Relaxed point defects in BSe3Mo (P-3m1)

Each is one defect in a periodic cell, named by the atoms that it adds and removes. Nearby atoms may have rearranged, and its site needn't be the most stable one. Unless it was free, the lattice is the bulk crystal's, which may come from another functional.

One interstitial Se atom (B18Mo18Se55, charge +1, atomic moments summing to 0.9 μB), loosely relaxed in r2SCAN+rVV10:
91
Lattice="9.8611 0 0 4.9305 8.5399 0 0 0 20.1384" pbc="T T T"
B 0.005 0.005 0.85
B 3.291 0.006 0.85
B 1.649 2.85 0.85
B 8.224 2.851 0.849
B 6.58 5.7 0.849
B 9.867 5.698 0.843
B 6.581 0.006 0.851
B 4.937 2.852 0.858
B 3.294 5.699 0.851
Se 8.226 4.751 1.75
Se 3.294 1.903 1.763
Se 6.584 1.904 1.763
Se 9.869 1.903 1.758
Se 4.94 4.753 1.763
Se 11.511 4.75 1.752
Se 6.581 7.599 1.758
Se 9.868 7.596 1.752
Se 13.156 7.598 1.761
Se 9.852 3.892 5.002
Se 8.288 6.592 4.991
Se 11.407 6.58 5
Se 4.937 0.929 5.131
Se 1.733 1.007 5.102
Se 8.124 1.016 5.084
Se 3.277 3.803 5.12
Se 6.601 3.812 5.119
Se 4.929 6.523 5.091
Mo 3.334 1.927 6.787
Mo 6.526 1.935 6.786
Mo 9.855 2.263 6.791
Mo 4.93 4.674 6.786
Mo 8.299 4.802 6.788
Mo 11.432 4.759 6.786
Mo 6.89 7.403 6.79
Mo 12.799 7.392 6.786
Mo 9.833 7.496 6.786
Se 14.762 8.521 6.821
Se 4.936 0.927 8.44
Se 1.747 1.016 8.492
Se 8.114 1.033 8.513
Se 3.276 3.803 8.451
Se 6.601 3.811 8.455
Se 4.935 6.506 8.503
Se 9.854 3.898 8.575
Se 8.294 6.592 8.584
Se 11.404 6.579 8.573
Se 3.292 1.9 11.694
Se 6.577 1.901 11.693
Se 9.866 1.9 11.697
Se 4.936 4.746 11.693
Se 8.22 4.745 11.702
Se 11.51 4.746 11.698
Se 6.579 7.594 11.697
Se 9.865 7.594 11.698
Se 13.153 7.594 11.694
Mo 1.653 0.956 13.357
Mo 4.938 0.955 13.356
Mo 8.226 0.956 13.356
Mo 3.296 3.801 13.356
Mo 6.582 3.801 13.358
Mo 9.87 3.802 13.359
Mo 4.939 6.648 13.356
Mo 8.226 6.648 13.358
Mo 11.514 6.649 13.357
Se 3.292 1.9 15.021
Se 6.577 1.9 15.021
Se 9.865 1.899 15.021
Se 4.934 4.746 15.02
Se 8.222 4.747 15.024
Se 11.509 4.747 15.022
Se 6.578 7.593 15.021
Se 9.866 7.592 15.022
Se 13.153 7.594 15.02
Se 1.637 0.944 18.397
Se 4.925 0.946 18.401
Se 8.212 0.943 18.397
Se 3.283 3.79 18.401
Se 6.568 3.79 18.4
Se 9.856 3.789 18.397
Se 4.925 6.637 18.398
Se 8.211 6.638 18.398
Se 11.501 6.638 18.398
B 1.64 2.842 19.307
B 4.927 2.843 19.312
B 8.213 2.841 19.306
B 3.285 5.69 19.308
B 6.569 5.69 19.307
B 9.858 5.69 19.302
B 8.213 8.538 19.307
B 11.502 8.537 19.308
B 14.788 8.536 19.307

One interstitial Se atom (B18Mo18Se55, charge -1, atomic moments summing to 0.8 μB), relaxed in r2SCAN+rVV10:
91
Lattice="9.8611 0 0 4.9305 8.5399 0 0 0 20.1384" pbc="T T T"
B 0.003 0.002 0.833
B 3.291 0.003 0.833
B 6.576 0.002 0.832
B 1.646 2.85 0.833
B 4.933 2.849 0.836
B 8.22 2.849 0.832
B 3.289 5.695 0.832
B 6.578 5.696 0.833
B 9.864 5.696 0.829
Se 3.291 1.901 1.74
Se 6.578 1.901 1.739
Se 9.866 1.903 1.737
Se 4.934 4.748 1.739
Se 8.224 4.749 1.737
Se 11.507 4.749 1.737
Se 6.58 7.595 1.737
Se 9.866 7.593 1.737
Se 13.151 7.593 1.736
Se 4.852 0.887 4.845
Se 8.156 0.909 4.842
Se 3.201 3.749 4.845
Se 6.547 3.774 4.826
Se 4.87 6.601 4.841
Se 1.574 0.901 4.869
Se 9.808 3.765 4.885
Se 8.173 6.598 4.884
Se 11.424 6.588 4.881
Mo 3.23 1.858 6.499
Mo 6.485 1.87 6.462
Mo 9.779 1.855 6.517
Mo 4.871 4.67 6.46
Mo 8.159 4.701 6.545
Mo 6.504 7.529 6.519
Mo 13.077 7.542 6.504
Mo 11.442 4.693 6.552
Mo 9.793 7.55 6.551
Se 8.096 0.928 8.132
Se 4.857 6.538 8.132
Se 1.577 0.904 8.17
Se 4.878 0.93 8.185
Se 6.498 3.745 8.168
Se 9.799 3.743 8.216
Se 3.252 3.751 8.185
Se 8.146 6.603 8.215
Se 11.459 6.608 8.211
Se 0 -0.001 10.067
Se 3.333 1.93 11.925
Se 6.644 1.936 11.921
Se 4.992 4.797 11.92
Se 9.935 2 12.004
Se 8.293 4.793 11.967
Se 11.539 4.788 11.952
Se 6.695 7.611 12.005
Se 9.913 7.609 11.951
Se 13.215 7.636 11.966
Mo 1.715 0.998 13.633
Mo 4.998 0.989 13.585
Mo 8.288 1.01 13.617
Mo 3.349 3.846 13.584
Mo 6.631 3.838 13.591
Mo 5.012 6.683 13.619
Mo 11.561 6.681 13.637
Mo 9.92 3.869 13.676
Mo 8.306 6.668 13.674
Se 6.619 1.941 15.251
Se 9.921 1.939 15.295
Se 3.367 1.951 15.255
Se 4.983 4.774 15.251
Se 8.245 4.765 15.309
Se 11.591 4.79 15.291
Se 6.634 7.629 15.295
Se 13.218 7.638 15.266
Se 9.939 7.652 15.291
Se 1.638 0.943 18.397
Se 4.924 0.945 18.397
Se 8.21 0.942 18.396
Se 3.282 3.788 18.397
Se 6.566 3.788 18.397
Se 9.855 3.789 18.395
Se 4.923 6.634 18.397
Se 8.212 6.637 18.395
Se 11.498 6.636 18.393
B 4.925 2.841 19.305
B 8.212 2.841 19.301
B 11.5 2.842 19.302
B 6.569 5.688 19.301
B 9.857 5.688 19.298
B 13.142 5.687 19.301
B 8.214 8.535 19.302
B 11.499 8.534 19.301
B 14.786 8.534 19.301

Mo in place of one B atom (B17Mo19Se54, charge -1), loosely relaxed in r2SCAN+rVV10:
90
Lattice="9.8611 0 0 4.9305 8.5399 0 0 0 20.1384" pbc="T T T"
Mo 4.888 6.744 0.337
B 12.92 5.914 0.689
B 8.24 2.892 0.771
B 11.515 2.883 0.77
B 9.906 5.741 0.79
B 3.274 0.003 0.915
B 6.542 0.038 0.863
B 4.939 2.938 0.886
B 6.647 5.663 0.922
Se 9.879 1.765 1.374
Se 11.554 4.765 1.643
Se 6.582 1.939 1.709
Se 3.284 1.959 1.744
Se 8.329 4.746 1.666
Se 9.859 7.631 1.75
Se 12.935 7.617 1.909
Se 5.16 4.682 2.012
Se 6.723 7.587 1.951
Se 1.65 0.934 5.102
Se 4.938 0.93 5.102
Se 8.225 0.933 5.102
Se 3.29 3.78 5.108
Se 6.591 3.772 5.116
Se 9.87 3.774 5.097
Se 4.937 6.632 5.099
Se 8.228 6.62 5.112
Se 11.503 6.622 5.112
Mo 3.292 1.877 6.769
Mo 6.577 1.873 6.774
Mo 9.865 1.878 6.771
Mo 4.934 4.725 6.765
Mo 8.225 4.719 6.775
Mo 11.503 4.721 6.772
Mo 6.577 7.571 6.766
Mo 9.86 7.569 6.774
Mo 13.148 7.571 6.767
Se 1.651 0.93 8.433
Se 4.936 0.93 8.435
Se 8.225 0.928 8.436
Se 3.294 3.779 8.432
Se 6.579 3.778 8.436
Se 9.869 3.777 8.44
Se 4.936 6.625 8.429
Se 8.222 6.623 8.436
Se 11.511 6.624 8.436
Se 3.287 1.88 11.709
Se 6.575 1.878 11.711
Se 9.86 1.88 11.712
Se 4.931 4.722 11.712
Se 8.219 4.724 11.713
Se 11.503 4.725 11.714
Se 6.572 7.572 11.709
Se 9.861 7.577 11.71
Se 13.15 7.571 11.712
Mo 1.648 0.935 13.372
Mo 4.934 0.937 13.377
Mo 8.224 0.932 13.375
Mo 3.291 3.779 13.376
Mo 6.58 3.777 13.376
Mo 9.865 3.779 13.38
Mo 4.936 6.624 13.376
Mo 8.222 6.628 13.371
Mo 11.506 6.63 13.375
Se 3.28 1.877 15.042
Se 6.577 1.875 15.044
Se 9.862 1.876 15.045
Se 4.931 4.717 15.031
Se 8.217 4.73 15.039
Se 11.506 4.729 15.04
Se 6.577 7.575 15.036
Se 9.856 7.578 15.035
Se 13.149 7.572 15.04
Se 4.943 6.543 18.039
Se 3.281 3.804 18.325
Se 6.557 3.785 18.343
Se 9.856 3.829 18.345
Se 11.453 6.73 18.286
Se 4.885 0.994 18.447
Se 8.188 6.674 18.422
Se 8.263 0.954 18.535
Se 1.553 0.946 18.556
B 13.141 5.759 19.068
B 1.674 2.887 19.238
B 8.174 2.892 19.241
B 6.528 5.665 19.215
B 9.868 5.732 19.245
B 6.553 0.043 19.322
B 4.911 2.918 19.33
B 3.248 0.028 19.376
B 9.828 0.38 19.877

Mo in place of one Se atom (B18Mo19Se53, charge +2), loosely relaxed in r2SCAN+rVV10:
90
Lattice="9.8611 0 0 4.9305 8.5399 0 0 0 20.1384" pbc="T T T"
B 0.005 0 0.849
B 3.293 0.001 0.85
B 6.579 0 0.853
B 1.65 2.846 0.851
B 4.936 2.849 0.851
B 8.222 2.849 0.85
B 3.293 5.694 0.852
B 6.578 5.695 0.851
B 9.866 5.694 0.85
Se 3.295 1.9 1.757
Se 6.58 1.901 1.758
Se 9.867 1.9 1.753
Se 4.936 4.747 1.759
Se 8.224 4.748 1.755
Se 11.509 4.747 1.753
Se 6.579 7.594 1.754
Se 9.867 7.591 1.757
Se 13.155 7.592 1.756
Se 8.087 0.881 5.128
Se 1.548 0.956 5.075
Se 9.756 3.872 5.134
Se 4.865 0.912 5.185
Se 3.204 3.771 5.196
Se 6.475 3.773 5.202
Se 4.874 6.613 5.23
Se 11.418 6.623 5.189
Se 8.062 6.67 5.232
Mo 9.77 1.913 6.692
Mo 3.13 1.841 6.815
Mo 6.52 1.883 6.847
Mo 11.417 4.738 6.845
Mo 4.839 4.683 6.888
Mo 8.09 4.735 6.864
Mo 13.072 7.536 6.855
Mo 9.765 7.561 6.859
Mo 6.445 7.725 6.887
Se 4.828 0.92 8.491
Se 8.276 0.898 8.504
Se 6.494 3.755 8.544
Se 4.862 6.64 8.536
Se 11.421 6.629 8.519
Se 8.08 6.709 8.528
Se 3.104 3.692 8.595
Se 9.791 3.8 8.553
Mo 1.295 1.615 8.728
Se 6.655 1.887 11.645
Se 9.998 1.879 11.624
Se 5.009 4.735 11.65
Se 8.297 4.739 11.647
Se 6.656 7.59 11.648
Se 9.942 7.583 11.647
Se 13.228 7.576 11.645
Se 3.367 1.88 11.663
Se 11.592 4.747 11.655
Mo 1.742 0.937 13.328
Mo 5.023 0.94 13.309
Mo 8.31 0.942 13.289
Mo 3.372 3.791 13.313
Mo 6.664 3.789 13.305
Mo 9.957 3.794 13.298
Mo 5.016 6.638 13.307
Mo 8.307 6.641 13.308
Mo 11.592 6.643 13.31
Se 3.38 1.89 14.983
Se 6.668 1.887 14.964
Se 9.94 1.892 14.96
Se 5.014 4.735 14.972
Se 8.304 4.733 14.966
Se 11.585 4.737 14.975
Se 6.656 7.572 14.979
Se 9.944 7.583 14.976
Se 13.233 7.591 14.968
Se 1.638 0.939 18.398
Se 4.927 0.941 18.398
Se 8.211 0.94 18.399
Se 3.282 3.787 18.398
Se 6.569 3.787 18.396
Se 9.857 3.784 18.398
Se 4.925 6.632 18.4
Se 8.212 6.632 18.398
Se 11.5 6.634 18.398
B 1.641 2.839 19.302
B 4.927 2.84 19.304
B 8.213 2.84 19.302
B 3.282 5.685 19.303
B 6.57 5.683 19.303
B 9.857 5.684 19.3
B 8.215 8.532 19.302
B 11.499 8.533 19.305
B 14.786 8.532 19.301

Mo in place of one Se atom (B18Mo19Se53, charge +4), loosely relaxed in r2SCAN+rVV10:
90
Lattice="9.8611 0 0 4.9305 8.5399 0 0 0 20.1384" pbc="T T T"
B 0.014 0.01 0.738
B 3.301 0.009 0.737
B 6.588 0.009 0.74
B 1.657 2.857 0.737
B 4.946 2.858 0.737
B 8.232 2.856 0.737
B 3.3 5.704 0.74
B 6.588 5.704 0.737
B 9.874 5.702 0.738
Se 3.301 1.908 1.625
Se 6.588 1.908 1.629
Se 9.875 1.908 1.628
Se 4.945 4.755 1.629
Se 8.23 4.754 1.627
Se 11.516 4.754 1.63
Se 6.588 7.602 1.627
Se 9.873 7.6 1.63
Se 13.162 7.602 1.631
Se 1.647 0.954 5.034
Se 4.97 0.927 5.163
Se 8.221 0.941 5.19
Se 3.291 3.846 5.167
Se 6.592 3.809 5.207
Se 9.866 3.823 5.196
Se 8.236 6.641 5.202
Se 4.932 6.654 5.202
Se 11.516 6.65 5.169
Mo 3.234 1.867 6.769
Mo 9.949 1.853 6.834
Mo 11.501 4.77 6.841
Mo 9.882 7.575 6.846
Mo 6.574 1.907 6.855
Mo 4.942 4.738 6.861
Mo 8.21 4.741 6.883
Mo 13.131 7.582 6.852
Mo 6.58 7.7 6.854
Se 4.889 0.938 8.505
Se 8.259 0.944 8.521
Se 3.25 3.764 8.51
Se 6.575 3.796 8.545
Se 9.914 3.763 8.543
Se 11.512 6.648 8.531
Se 4.945 6.686 8.527
Se 8.216 6.705 8.544
Mo 1.74 1.041 8.575
Se 3.249 1.875 11.764
Se 6.556 1.885 11.768
Se 9.855 1.879 11.769
Se 4.912 4.734 11.769
Se 8.201 4.732 11.769
Se 11.486 4.735 11.771
Se 6.555 7.593 11.771
Se 9.845 7.577 11.771
Se 13.129 7.579 11.77
Mo 4.916 0.939 13.429
Mo 8.203 0.939 13.433
Mo 3.273 3.787 13.43
Mo 6.56 3.787 13.433
Mo 9.851 3.788 13.436
Mo 4.915 6.634 13.433
Mo 8.206 6.635 13.435
Mo 11.494 6.634 13.436
Mo 1.63 0.94 13.451
Se 3.274 1.888 15.086
Se 6.552 1.884 15.081
Se 9.838 1.885 15.087
Se 4.909 4.731 15.082
Se 8.197 4.73 15.083
Se 11.49 4.729 15.084
Se 6.553 7.573 15.088
Se 9.842 7.582 15.084
Se 13.129 7.578 15.087
Se 1.639 0.945 18.292
Se 4.927 0.945 18.294
Se 8.213 0.945 18.293
Se 3.283 3.793 18.294
Se 6.57 3.793 18.292
Se 9.857 3.792 18.292
Se 4.925 6.639 18.293
Se 8.214 6.639 18.292
Se 11.501 6.639 18.295
B 4.926 2.844 19.174
B 8.213 2.843 19.174
B 11.5 2.843 19.174
B 6.569 5.69 19.174
B 9.856 5.69 19.175
B 13.143 5.69 19.177
B 8.213 8.537 19.174
B 11.5 8.537 19.177
B 14.786 8.537 19.174

Mo in place of one Se atom (B18Mo19Se53, charge -2), loosely relaxed in r2SCAN+rVV10:
90
Lattice="9.8611 0 0 4.9305 8.5399 0 0 0 20.1384" pbc="T T T"
B 6.548 0.019 0.93
B 3.283 0.06 0.947
B 8.277 2.724 0.908
B 4.937 2.861 0.929
B 9.896 5.717 0.94
B 13.152 5.769 0.934
B 9.767 0.232 0.978
B 6.573 5.725 0.954
B 11.389 2.849 1.056
Se 3.319 1.943 1.847
Se 6.553 1.909 1.821
Se 8.297 4.706 1.831
Se 4.944 4.783 1.826
Se 11.547 4.83 1.846
Se 9.846 7.616 1.822
Se 13.13 7.647 1.83
Se 6.56 7.681 1.837
Mo 9.832 2.056 2.216
Se 1.631 0.937 5.008
Se 4.937 0.925 5.019
Se 8.274 0.967 4.971
Se 9.87 3.723 4.976
Se 3.299 3.777 5.021
Se 6.574 3.767 5.016
Se 4.928 6.621 5.016
Se 8.224 6.618 5.022
Se 11.513 6.624 5.02
Mo 3.29 1.875 6.688
Mo 6.586 1.864 6.68
Mo 9.874 1.878 6.711
Mo 4.935 4.724 6.687
Mo 8.23 4.701 6.668
Mo 11.506 4.714 6.682
Mo 6.567 7.568 6.679
Mo 9.868 7.566 6.686
Mo 13.151 7.585 6.678
Se 3.298 3.779 8.35
Se 6.586 3.77 8.344
Se 8.219 6.611 8.333
Se 11.519 6.621 8.344
Se 1.659 0.917 8.364
Se 4.937 0.926 8.352
Se 8.227 0.932 8.365
Se 9.866 3.781 8.358
Se 4.93 6.628 8.35
Se 3.296 1.897 11.669
Se 6.577 1.902 11.669
Se 9.861 1.895 11.659
Se 4.937 4.745 11.669
Se 8.226 4.742 11.669
Se 11.506 4.748 11.67
Se 6.578 7.598 11.673
Se 9.862 7.588 11.667
Se 13.157 7.592 11.668
Mo 4.938 0.943 13.34
Mo 1.642 0.966 13.339
Mo 8.229 0.955 13.337
Mo 3.298 3.8 13.335
Mo 6.583 3.805 13.339
Mo 9.868 3.784 13.338
Mo 4.941 6.646 13.338
Mo 8.231 6.645 13.341
Mo 11.509 6.655 13.338
Se 3.293 1.9 15.004
Se 6.578 1.902 15.003
Se 9.859 1.896 15.015
Se 4.932 4.745 15.004
Se 8.227 4.742 15.007
Se 11.506 4.746 14.999
Se 6.578 7.598 15.005
Se 9.863 7.588 15.011
Se 13.156 7.592 15.003
Se 8.187 0.96 18.446
Se 1.618 0.995 18.521
Se 4.907 0.978 18.473
Se 3.258 3.821 18.511
Se 6.558 3.832 18.476
Se 9.85 3.81 18.5
Se 4.938 6.685 18.514
Se 8.213 6.671 18.504
Se 11.496 6.66 18.473
B 3.269 0.042 19.407
B 6.552 0.022 19.383
B 9.83 0.07 19.434
B 8.203 2.846 19.375
B 4.918 2.885 19.388
B 6.581 5.719 19.415
B 9.865 5.711 19.401
B 13.156 5.728 19.395
B 11.459 2.869 19.492

Mo in place of one Se atom (B18Mo19Se53, charge -4), loosely relaxed in r2SCAN+rVV10:
90
Lattice="9.8611 0 0 4.9305 8.5399 0 0 0 20.1384" pbc="T T T"
B 6.566 0.029 0.938
B 3.303 0.064 0.942
B 4.955 2.851 0.93
B 6.584 5.736 0.943
B 9.893 5.728 0.941
B 13.141 5.76 0.931
B 9.82 0.184 0.989
B 8.33 2.776 0.978
B 11.384 2.825 1.051
Se 3.333 1.943 1.84
Se 6.573 1.919 1.831
Se 4.944 4.783 1.815
Se 8.263 4.752 1.817
Se 11.535 4.812 1.839
Se 9.86 7.624 1.826
Se 13.138 7.63 1.834
Se 6.574 7.679 1.821
Mo 9.892 1.971 2.232
Se 4.919 0.924 5.027
Se 8.235 0.946 5.006
Se 1.596 0.962 4.976
Se 9.859 3.715 4.956
Se 3.282 3.772 5.031
Se 6.554 3.768 5.011
Se 4.918 6.615 5.021
Se 8.197 6.613 5.045
Se 11.489 6.615 5.026
Mo 3.26 1.864 6.692
Mo 6.548 1.889 6.688
Mo 9.87 1.895 6.712
Mo 4.93 4.723 6.695
Mo 8.221 4.662 6.676
Mo 11.478 4.71 6.688
Mo 13.134 7.547 6.689
Mo 6.53 7.608 6.682
Mo 9.856 7.569 6.692
Se 8.193 6.609 8.329
Se 1.631 0.936 8.386
Se 4.916 0.925 8.362
Se 8.201 0.923 8.361
Se 3.275 3.771 8.362
Se 6.568 3.775 8.369
Se 9.858 3.774 8.385
Se 4.925 6.62 8.362
Se 11.488 6.612 8.36
Se 9.88 1.897 11.621
Se 4.945 4.737 11.636
Se 11.502 4.746 11.646
Se 3.297 1.909 11.652
Se 6.568 1.909 11.653
Se 8.235 4.753 11.662
Se 6.574 7.602 11.654
Se 9.878 7.595 11.652
Se 13.159 7.599 11.67
Mo 4.944 0.946 13.329
Mo 1.629 0.969 13.324
Mo 8.245 0.998 13.328
Mo 9.882 3.747 13.325
Mo 3.305 3.819 13.325
Mo 6.567 3.803 13.327
Mo 4.954 6.611 13.325
Mo 11.507 6.641 13.328
Mo 8.235 6.677 13.326
Se 3.29 1.906 14.99
Se 6.567 1.908 14.998
Se 9.878 1.895 15.024
Se 4.938 4.739 15.012
Se 11.498 4.743 14.995
Se 8.235 4.75 14.981
Se 6.572 7.603 14.988
Se 9.879 7.596 14.998
Se 13.161 7.598 14.975
Se 1.63 0.992 18.521
Se 4.925 0.979 18.469
Se 8.207 0.974 18.483
Se 3.275 3.82 18.501
Se 6.583 3.827 18.494
Se 9.863 3.812 18.515
Se 4.936 6.685 18.499
Se 8.219 6.675 18.497
Se 11.504 6.667 18.472
B 3.285 0.045 19.404
B 6.567 0.027 19.395
B 9.848 0.063 19.447
B 4.935 2.885 19.39
B 8.236 2.855 19.438
B 6.576 5.726 19.409
B 9.871 5.718 19.403
B 13.158 5.725 19.392
B 11.477 2.867 19.497

Mo in place of one Se atom (B18Mo19Se53, charge +1, atomic moments summing to 0.9 μB), loosely relaxed in r2SCAN+rVV10:
90
Lattice="9.8611 0 0 4.9305 8.5399 0 0 0 20.1384" pbc="T T T"
B 1.648 2.846 0.847
B 4.935 2.846 0.848
B 8.22 2.847 0.847
B 3.291 5.692 0.847
B 6.576 5.693 0.845
B 9.864 5.693 0.847
B 4.934 8.539 0.847
B 8.221 8.539 0.847
B 11.508 8.538 0.851
Se 3.293 1.899 1.758
Se 6.578 1.9 1.76
Se 9.865 1.9 1.756
Se 4.936 4.745 1.759
Se 8.221 4.747 1.756
Se 11.509 4.746 1.757
Se 6.578 7.591 1.756
Se 9.864 7.59 1.76
Se 13.155 7.59 1.759
Se 1.536 0.964 5.099
Se 9.757 3.88 5.134
Se 8.085 0.904 5.152
Se 4.832 0.951 5.228
Se 3.207 3.781 5.211
Se 6.483 3.78 5.216
Se 4.858 6.62 5.225
Se 8.068 6.677 5.247
Se 11.401 6.651 5.19
Mo 9.78 1.931 6.704
Mo 11.425 4.751 6.842
Mo 3.071 1.867 6.853
Mo 6.516 1.901 6.87
Mo 4.848 4.704 6.895
Mo 8.099 4.737 6.871
Mo 13.067 7.543 6.858
Mo 9.76 7.584 6.875
Mo 6.424 7.715 6.886
Se 4.801 0.945 8.507
Se 8.286 0.895 8.522
Se 9.83 3.774 8.542
Se 4.852 6.647 8.546
Se 11.415 6.639 8.517
Se 8.078 6.71 8.527
Se 3.124 3.727 8.562
Se 6.503 3.773 8.554
Mo 1.133 1.441 8.867
Se 3.381 1.88 11.648
Se 6.665 1.885 11.63
Se 10.009 1.87 11.613
Se 5.019 4.731 11.638
Se 8.307 4.736 11.632
Se 11.604 4.743 11.639
Se 6.667 7.586 11.637
Se 9.951 7.581 11.634
Se 13.238 7.572 11.633
Mo 1.756 0.932 13.316
Mo 5.033 0.938 13.296
Mo 8.32 0.937 13.274
Mo 3.382 3.788 13.301
Mo 6.673 3.785 13.292
Mo 9.967 3.792 13.282
Mo 5.026 6.635 13.295
Mo 8.317 6.635 13.295
Mo 11.601 6.638 13.295
Se 9.952 1.888 14.943
Se 3.391 1.887 14.972
Se 6.679 1.882 14.951
Se 5.025 4.732 14.962
Se 8.315 4.726 14.951
Se 11.593 4.732 14.961
Se 6.668 7.569 14.969
Se 9.954 7.58 14.963
Se 13.242 7.587 14.954
Se 1.638 0.939 18.393
Se 4.926 0.94 18.396
Se 8.211 0.938 18.396
Se 3.283 3.786 18.393
Se 6.569 3.786 18.392
Se 9.856 3.785 18.393
Se 4.924 6.633 18.394
Se 8.213 6.632 18.393
Se 11.499 6.632 18.394
B 1.64 2.838 19.304
B 4.927 2.839 19.305
B 8.213 2.838 19.305
B 3.283 5.685 19.305
B 6.569 5.685 19.303
B 9.857 5.684 19.304
B 4.926 8.532 19.305
B 8.214 8.532 19.305
B 11.501 8.531 19.308

Mo in place of one Se atom (B18Mo19Se53, charge -1, atomic moments summing to 0.9 μB), loosely relaxed in r2SCAN+rVV10:
90
Lattice="9.8611 0 0 4.9305 8.5399 0 0 0 20.1384" pbc="T T T"
B 3.283 0.029 0.907
B 6.569 0.029 0.911
B 9.832 0.091 0.95
B 4.94 2.859 0.896
B 11.515 2.869 0.945
B 6.578 5.73 0.893
B 9.857 5.719 0.908
B 13.14 5.74 0.898
B 8.243 2.82 0.959
Se 3.307 1.923 1.815
Se 6.569 1.922 1.815
Se 4.934 4.777 1.786
Se 8.208 4.779 1.79
Se 11.508 4.787 1.813
Se 6.569 7.62 1.787
Se 9.859 7.618 1.8
Se 13.145 7.626 1.807
Mo 9.915 1.975 2.06
Se 1.619 0.954 5.033
Se 8.238 0.953 5.04
Se 9.86 3.753 5.028
Se 4.931 0.937 5.055
Se 3.29 3.786 5.057
Se 6.57 3.783 5.056
Se 4.926 6.631 5.052
Se 8.215 6.633 5.059
Se 11.5 6.634 5.055
Mo 3.281 1.881 6.713
Mo 6.569 1.883 6.715
Mo 9.861 1.888 6.735
Mo 4.93 4.733 6.72
Mo 8.219 4.721 6.713
Mo 11.497 4.729 6.712
Mo 6.561 7.583 6.713
Mo 9.855 7.577 6.719
Mo 13.141 7.578 6.713
Se 1.648 0.937 8.385
Se 4.93 0.939 8.379
Se 8.216 0.937 8.384
Se 3.282 3.783 8.376
Se 6.577 3.783 8.378
Se 9.862 3.791 8.387
Se 4.928 6.634 8.379
Se 8.21 6.629 8.376
Se 11.505 6.631 8.38
Se 3.292 1.9 11.686
Se 6.58 1.901 11.687
Se 9.867 1.899 11.688
Se 4.936 4.748 11.686
Se 8.223 4.747 11.686
Se 11.509 4.747 11.687
Se 6.58 7.593 11.689
Se 9.867 7.592 11.686
Se 13.154 7.593 11.688
Mo 1.653 0.956 13.353
Mo 4.939 0.953 13.351
Mo 8.227 0.955 13.353
Mo 3.297 3.804 13.352
Mo 6.583 3.803 13.352
Mo 9.871 3.801 13.352
Mo 4.941 6.648 13.353
Mo 8.228 6.649 13.352
Mo 11.514 6.649 13.352
Se 3.293 1.902 15.017
Se 6.578 1.901 15.017
Se 9.866 1.9 15.019
Se 4.936 4.746 15.017
Se 8.224 4.748 15.018
Se 11.507 4.747 15.018
Se 6.58 7.594 15.019
Se 9.867 7.592 15.018
Se 13.154 7.593 15.019
Se 4.918 0.968 18.448
Se 3.279 3.819 18.438
Se 1.629 0.973 18.47
Se 8.205 0.97 18.46
Se 6.577 3.814 18.456
Se 9.853 3.807 18.477
Se 4.922 6.671 18.455
Se 8.21 6.663 18.454
Se 11.492 6.662 18.451
B 3.276 0.025 19.366
B 6.564 0.023 19.367
B 9.847 0.042 19.401
B 4.925 2.876 19.353
B 8.223 2.853 19.41
B 11.499 2.866 19.395
B 6.565 5.716 19.359
B 9.853 5.71 19.368
B 13.145 5.714 19.357

B in place of one Mo atom (B19Mo17Se54, charge +1), loosely relaxed in r2SCAN+rVV10:
90
Lattice="9.8611 0 0 4.9305 8.5399 0 0 0 20.1384" pbc="T T T"
B 0.01 0.01 0.835
B 3.298 0.007 0.837
B 6.585 0.007 0.832
B 4.945 2.851 0.847
B 8.231 2.852 0.836
B 3.295 5.704 0.844
B 6.584 5.7 0.834
B 9.87 5.7 0.837
B 1.653 2.852 0.853
Se 6.593 1.901 1.746
Se 9.869 1.903 1.749
Se 4.943 4.754 1.742
Se 8.227 4.752 1.736
Se 11.512 4.758 1.749
Se 6.585 7.599 1.734
Se 9.873 7.598 1.738
Se 13.159 7.607 1.744
Se 3.302 1.9 1.75
Se 1.729 0.859 4.993
Se 3.274 3.791 4.994
Se 6.599 3.757 5.043
Se 9.828 3.921 4.995
Se 4.905 6.676 5.04
Se 8.256 6.668 4.964
Se 5.06 0.96 5.063
Se 11.577 6.75 5.06
Se 8.821 1.295 5.78
Mo 3.291 1.85 6.611
Mo 11.468 4.775 6.609
Mo 4.921 4.737 6.681
Mo 8.153 4.826 6.66
Mo 6.609 7.491 6.66
Mo 9.869 7.597 6.703
Mo 6.556 1.951 6.817
Mo 13.183 7.544 6.819
B 9.622 1.758 7.662
Se 1.539 0.915 8.272
Se 9.786 3.723 8.272
Se 3.212 3.756 8.268
Se 4.854 0.946 8.383
Se 6.544 3.837 8.397
Se 4.949 6.591 8.397
Se 11.46 6.576 8.387
Se 8.23 6.652 8.395
Se 8.095 0.872 8.665
Se 3.279 1.895 11.703
Se 6.561 1.898 11.715
Se 9.854 1.894 11.705
Se 4.922 4.741 11.708
Se 8.21 4.741 11.706
Se 11.497 4.74 11.704
Se 6.567 7.585 11.706
Se 9.854 7.587 11.709
Se 13.143 7.579 11.715
Mo 1.641 0.948 13.37
Mo 4.924 0.95 13.373
Mo 8.216 0.949 13.37
Mo 3.283 3.795 13.37
Mo 6.572 3.798 13.374
Mo 9.859 3.797 13.371
Mo 4.93 6.642 13.375
Mo 8.215 6.642 13.373
Mo 11.503 6.64 13.374
Se 3.276 1.894 15.031
Se 6.565 1.893 15.03
Se 9.852 1.893 15.031
Se 4.922 4.74 15.032
Se 8.213 4.741 15.034
Se 11.498 4.739 15.033
Se 6.567 7.587 15.035
Se 9.854 7.588 15.034
Se 13.141 7.587 15.036
Se 1.641 0.948 18.391
Se 4.928 0.948 18.386
Se 8.215 0.944 18.384
Se 3.285 3.791 18.398
Se 6.57 3.79 18.388
Se 9.861 3.789 18.391
Se 4.925 6.639 18.387
Se 8.215 6.638 18.383
Se 11.501 6.637 18.384
B 1.645 2.844 19.304
B 4.93 2.842 19.299
B 8.216 2.843 19.291
B 6.571 5.691 19.286
B 9.859 5.69 19.289
B 13.144 5.692 19.297
B 4.929 8.537 19.29
B 8.217 8.538 19.29
B 11.502 8.536 19.288
